Relaxed point defects in InGaSb2 (P-4m2)

Each is one defect in a periodic cell, named by the atoms that it adds and removes. Nearby atoms may have rearranged, and its site needn't be the most stable one. Unless it was free, the lattice is the bulk crystal's, which may come from another functional.

Pb in place of one Sb atom (Ga24In24PbSb47, charge -1), relaxed in r2SCAN+rVV10:
96
Lattice="0 8.9094 12.6927 8.9094 -13.3641 0 8.9094 13.3641 0" pbc="T T T"
In 8.909 -13.344 0.016
In 8.909 -8.923 0.012
In 4.45 -4.452 0.001
In 13.364 -4.452 0
In 8.905 -4.436 0.008
In 4.435 0.018 0.003
In 8.908 0.014 0.003
In 4.437 4.441 -0.001
In 8.908 4.444 -0.001
In 8.906 8.897 0.003
Pb 8.914 -11.134 1.708
Sb 8.91 -6.665 1.677
Sb 4.451 -2.222 1.691
Sb 8.909 -2.208 1.695
Sb 13.37 -2.221 1.689
Sb 4.456 2.227 1.709
Sb 8.906 2.227 1.7
Sb 13.363 2.226 1.706
Sb 4.448 6.678 1.688
Sb 8.907 6.665 1.691
Sb 13.37 6.676 1.69
Sb 8.911 11.12 1.676
Ga 6.692 -6.686 3.175
Ga 11.127 -6.689 3.175
Ga 6.679 -2.222 3.176
Ga 11.139 -2.223 3.173
Ga 2.222 2.226 3.177
Ga 6.683 2.229 3.166
Ga 11.133 2.227 3.161
Ga 15.597 2.227 3.166
Ga 6.677 6.679 3.172
Ga 11.138 6.678 3.17
Ga 6.691 11.144 3.174
Ga 11.128 11.142 3.175
Sb 6.678 -4.454 4.646
Sb 11.135 -4.455 4.644
Sb 11.135 4.449 4.645
Sb 6.681 4.452 4.649
Sb 15.569 4.453 4.65
Sb 6.678 8.91 4.644
Sb 11.137 8.907 4.644
Sb 2.246 -0.003 4.661
Sb 6.681 0.007 4.653
Sb 11.138 0.006 4.65
Sb 15.57 0.001 4.655
Sb 2.24 4.454 4.657
In 8.903 -8.909 6.323
In 8.907 -4.46 6.35
In 4.454 4.471 6.346
In 8.908 4.465 6.347
In 13.359 4.47 6.346
In 4.452 8.911 6.346
In 8.907 8.916 6.344
In 13.361 8.913 6.349
In 8.906 13.362 6.327
In 4.456 -0.015 6.361
In 8.91 -0.007 6.354
In 13.363 -0.014 6.357
Sb 8.911 -6.698 8.038
Sb 8.911 -2.236 8.048
Sb 4.449 2.236 8.021
Sb 8.911 2.233 8.04
Sb 13.37 2.235 8.02
Sb 4.472 6.682 8.035
Sb 8.909 6.688 8.045
Sb 13.345 6.682 8.036
Sb 4.445 11.128 8.049
Sb 8.908 11.143 8.039
Sb 8.908 15.59 8.027
Sb 13.376 11.128 8.055
Ga 6.687 -2.238 9.543
Ga 11.136 -2.233 9.541
Ga 6.669 2.23 9.509
Ga 11.152 2.231 9.511
Ga 2.24 6.682 9.507
Ga 6.682 6.695 9.531
Ga 11.133 6.694 9.531
Ga 15.579 6.68 9.504
Ga 6.68 11.137 9.522
Ga 11.137 11.137 9.521
Ga 6.682 15.587 9.513
Ga 11.135 15.589 9.512
Sb 6.692 0.015 10.984
Sb 11.122 0.018 10.987
Sb 2.223 4.453 10.985
Sb 6.682 4.457 10.99
Sb 11.131 4.457 10.993
Sb 15.592 4.453 10.985
Sb 2.212 8.888 10.991
Sb 6.676 8.918 11.009
Sb 11.137 8.918 11.006
Sb 15.606 8.88 10.991
Sb 6.676 13.364 10.997
Sb 11.14 13.366 10.995
In 13.38 8.923 12.689
In 13.378 13.35 12.69

Pb in place of one Sb atom (Ga24In24PbSb47, atomic moments summing to 0.6 μB), relaxed in r2SCAN+rVV10:
96
Lattice="0 8.9094 12.6927 8.9094 -13.3641 0 8.9094 13.3641 0" pbc="T T T"
In 8.901 -4.484 0.019
In 13.36 -4.452 0.004
In 4.448 -4.448 0.007
In 4.436 0.017 0.014
In 8.9 -0.002 0.011
In 13.363 0.01 0.007
In 4.442 4.447 0.008
In 13.366 4.448 0.002
In 8.904 4.462 0.003
In 8.903 8.952 0.015
Sb 8.906 -6.741 1.686
Sb 4.447 -2.219 1.7
Sb 8.91 -2.24 1.706
Sb 13.366 -2.224 1.696
Sb 4.466 2.232 1.713
Sb 8.905 2.228 1.702
Sb 13.345 2.23 1.706
Sb 4.446 6.68 1.693
Sb 8.905 6.698 1.697
Sb 13.365 6.678 1.692
Sb 8.904 11.205 1.684
Pb 8.906 -11.133 1.788
Ga 6.681 -6.702 3.179
Ga 11.129 -6.697 3.175
Ga 6.676 -2.226 3.181
Ga 11.14 -2.226 3.181
Ga 2.259 2.241 3.193
Ga 6.689 2.23 3.177
Ga 11.124 2.228 3.172
Ga 15.549 2.227 3.188
Ga 6.675 6.686 3.175
Ga 11.135 6.685 3.173
Ga 6.684 11.16 3.177
Ga 11.125 11.165 3.179
Sb 6.677 -4.464 4.643
Sb 11.128 -4.462 4.644
Sb 6.683 8.918 4.641
Sb 11.124 8.919 4.638
Sb 2.247 0.01 4.676
Sb 6.679 0.005 4.658
Sb 11.134 0.005 4.657
Sb 15.559 0.004 4.674
Sb 2.245 4.462 4.678
Sb 6.68 4.455 4.654
Sb 11.127 4.453 4.65
Sb 15.558 4.45 4.671
In 8.902 -4.459 6.346
In 17.809 4.452 6.335
In 4.454 8.906 6.338
In 8.904 8.916 6.347
In 13.35 8.905 6.34
In 8.903 13.372 6.335
In 4.457 -0.002 6.369
In 8.906 -0.006 6.355
In 13.351 -0.008 6.37
In 4.461 4.477 6.36
In 8.903 4.465 6.352
In 13.341 4.468 6.361
Sb 8.905 -6.687 8.043
Sb 4.449 2.241 8.039
Sb 8.91 2.227 8.045
Sb 13.364 2.237 8.041
Sb 4.474 6.689 8.05
Sb 13.336 6.683 8.049
Sb 4.455 11.123 8.041
Sb 8.907 11.143 8.041
Sb 13.358 11.123 8.039
Sb 8.905 15.594 8.041
Sb 8.907 -2.236 8.051
Sb 8.904 6.686 8.052
Ga 6.668 -2.236 9.516
Ga 11.144 -2.234 9.518
Ga 6.673 2.236 9.513
Ga 11.142 2.234 9.518
Ga 2.234 6.681 9.51
Ga 6.684 6.694 9.543
Ga 11.122 6.689 9.542
Ga 15.576 6.677 9.506
Ga 6.68 11.138 9.524
Ga 11.133 11.138 9.524
Ga 6.682 15.594 9.527
Ga 11.13 15.597 9.525
Sb 6.672 0.002 10.977
Sb 11.135 0.002 10.983
Sb 11.125 4.45 11.007
Sb 2.219 4.464 11
Sb 6.682 4.452 11.004
Sb 15.589 4.463 11
Sb 2.225 8.903 10.987
Sb 6.671 8.921 11.015
Sb 11.127 8.916 11.012
Sb 15.579 8.895 10.985
Sb 6.672 13.366 11.002
Sb 11.134 13.367 10.999
In 8.898 -4.37 12.647
In 8.902 -0.072 12.647
